Relaxed structures from a DFT study of a free-standing 3.01 nm thick (111) film of RuAl (Pm-3m); 35 atomic layers, both faces Al-terminated

They can include metastable forms, forms that only their symmetry keeps from distorting, and reference structures, such as a clean host or a free molecule. Many lattices were held, and may come from another functional.

A film (18 Al and 17 Ru atoms), relaxed in PBEsol:
35
Lattice="4.2186 0 0 2.1093 3.6534 0 0 0 44.3" pbc="T T F"
Al 4.219 2.436 7.694
Ru 0 0 8.405
Al 2.109 1.218 9.279
Ru 4.219 2.436 10.163
Al 0 0 10.986
Ru 2.109 1.218 11.841
Al 4.219 2.436 12.712
Ru 0 0 13.574
Al 2.109 1.218 14.417
Ru 4.219 2.436 15.283
Al 0 0 16.146
Ru 2.109 1.218 16.995
Al 4.219 2.436 17.859
Ru 0 0 18.719
Al 2.109 1.218 19.571
Ru 4.219 2.436 20.433
Al 0 0 21.292
Ru 2.109 1.218 22.15
Al 4.219 2.436 23.008
Ru 0 0 23.867
Al 2.109 1.218 24.729
Ru 4.219 2.436 25.581
Al 0 0 26.441
Ru 2.109 1.218 27.305
Al 4.219 2.436 28.154
Ru 0 0 29.017
Al 2.109 1.218 29.883
Ru 4.219 2.436 30.726
Al 0 0 31.588
Ru 2.109 1.218 32.459
Al 4.219 2.436 33.314
Ru 0 0 34.137
Al 2.109 1.218 35.021
Ru 4.219 2.436 35.895
Al 0 0 36.606

A film (18 Al and 17 Ru atoms), relaxed in r2SCAN:
35
Lattice="4.2186 0 0 2.1093 3.6534 0 0 0 44.3" pbc="T T F"
Al 4.219 2.436 7.669
Ru 0 0 8.322
Al 2.109 1.218 9.25
Ru 4.219 2.436 10.116
Al 0 0 10.941
Ru 2.109 1.218 11.805
Al 4.219 2.436 12.68
Ru 0 0 13.545
Al 2.109 1.218 14.39
Ru 4.219 2.436 15.263
Al 0 0 16.125
Ru 2.109 1.218 16.978
Al 4.219 2.436 17.845
Ru 0 0 18.708
Al 2.109 1.218 19.564
Ru 4.219 2.436 20.428
Al 0 0 21.29
Ru 2.109 1.218 22.15
Al 4.219 2.436 23.01
Ru 0 0 23.872
Al 2.109 1.218 24.736
Ru 4.219 2.436 25.592
Al 0 0 26.455
Ru 2.109 1.218 27.322
Al 4.219 2.436 28.175
Ru 0 0 29.037
Al 2.109 1.218 29.91
Ru 4.219 2.436 30.755
Al 0 0 31.62
Ru 2.109 1.218 32.495
Al 4.219 2.436 33.359
Ru 0 0 34.184
Al 2.109 1.218 35.05
Ru 4.219 2.436 35.978
Al 0 0 36.631
